Relaxed structures: Y5Fe2

Films of Y5Fe2 were cut with (001) or (100) faces. Each has the bulk's composition, and bare surfaces. The in-plane lattice was held at the bulk's, and all atoms relaxed.

Y5Fe2 (C2/c), relaxed in PBEsol (VASP):
{"group": "C2/c", "cell": {"a": 15.553, "b": 6.173, "c": 6.933, "beta": 96.91}, "sites": [["Fe", "8f", 0.1107, 0.2155, 0.574], ["Y", "4e", 0, 0.0752, 0.25], ["Y", "8f", 0.0939, 0.3935, 0.9094], ["Y", "8f", 0.2145, 0.0759, 0.3148]]}

The (001) surface of Y5Fe2 (C2/c), 10.3 Å film, relaxed in r2SCAN (VASP):
21
Lattice="6.2988 0 0 -3.1494 7.9446 0 0 0 22.3065" pbc="T T F"
Y 0.729 6.13 6.577
Fe 4.779 1.059 6.772
Y 3.678 3.781 7.118
Y -2.688 7.328 7.777
Y 0.456 2.616 8.163
Fe 1.848 5.149 8.569
Y 3.84 0.735 8.891
Y -0.662 5.49 9.941
Fe 1.332 0.815 10.041
Y 2.683 3.558 10.606
Y 2.714 6.878 11.153
Y -0.466 2.253 11.7
Fe -1.817 4.996 12.265
Y 2.487 0.32 12.365
Y 0.69 5.076 13.416
Fe 4.997 0.661 13.738
Y 3.605 3.195 14.143
Y 3.61 6.427 14.529
Y 0.528 2.03 15.189
Fe 1.63 4.752 15.535
Y 0.729 7.625 15.729

The (001) surface of Y5Fe2 (C2/c), 10.3 Å film, relaxed in PBEsol (VASP):
21
Lattice="6.1731 0 0 -3.0866 7.7761 0 0 0 22.3065" pbc="T T F"
Y 0.733 6.045 6.625
Fe 4.645 1.042 6.848
Y 3.602 3.708 7.19
Y -2.585 7.204 7.793
Y 0.448 2.604 8.184
Fe 1.838 5.112 8.652
Y 3.791 0.706 8.978
Fe 1.264 0.802 10.038
Y -0.677 5.377 9.951
Y 2.626 3.46 10.625
Y 2.642 6.732 11.153
Y -0.461 2.227 11.682
Fe -1.823 4.885 12.269
Y 2.409 0.311 12.355
Y 0.704 4.982 13.329
Fe 4.925 0.575 13.654
Y 3.534 3.084 14.122
Y 3.588 6.26 14.514
Y 0.516 1.98 15.116
Fe 1.558 4.645 15.459
Y 0.733 7.419 15.681

The (100) surface of Y5Fe2 (C2/c), 7.7 Å film, relaxed in r2SCAN (VASP):
14
Lattice="6.2988 0 0 0 7.0217 0 0 0 19.6257" pbc="T T F"
Y 3.716 2.971 6.542
Y 2.582 6.482 6.542
Fe 1.994 1.295 8.142
Fe 4.305 4.806 8.142
Y 5.633 0.183 8.289
Y 0.666 3.694 8.289
Y 3.68 2.705 9.813
Y 2.619 6.216 9.813
Y 0.666 1.716 11.337
Y 5.633 5.226 11.337
Fe 4.305 0.603 11.484
Fe 1.994 4.114 11.484
Y 3.716 2.438 13.084
Y 2.582 5.949 13.084

The (100) surface of Y5Fe2 (C2/c), 7.7 Å film, relaxed in PBEsol (VASP):
14
Lattice="6.1731 0 0 0 6.9333 0 0 0 19.6257" pbc="T T F"
Y 3.614 2.849 6.583
Y 2.559 6.316 6.583
Fe 1.958 1.26 8.162
Fe 4.215 4.727 8.162
Y 5.528 0.175 8.312
Y 0.645 3.641 8.312
Y 3.603 2.671 9.813
Y 2.57 6.137 9.813
Y 0.645 1.7 11.313
Y 5.528 5.167 11.313
Fe 4.215 0.615 11.464
Fe 1.958 4.081 11.464
Y 3.614 2.493 13.043
Y 2.559 5.959 13.043
